Relaxed crystal structures

LiTiVN3 (Imm2), relaxed in PBEsol:
{"group": "Imm2", "cell": {"a": 2.892, "b": 4.028, "c": 8.822}, "sites": [["Li", "2a", 0, 0, 0], ["V", "2a", 0, 0, 0.34], ["Ti", "2a", 0, 0, 0.6635], ["N", "2b", 0, 0.5, -0.0005], ["N", "2b", 0, 0.5, 0.3299], ["N", "2b", 0, 0.5, 0.6845]]}
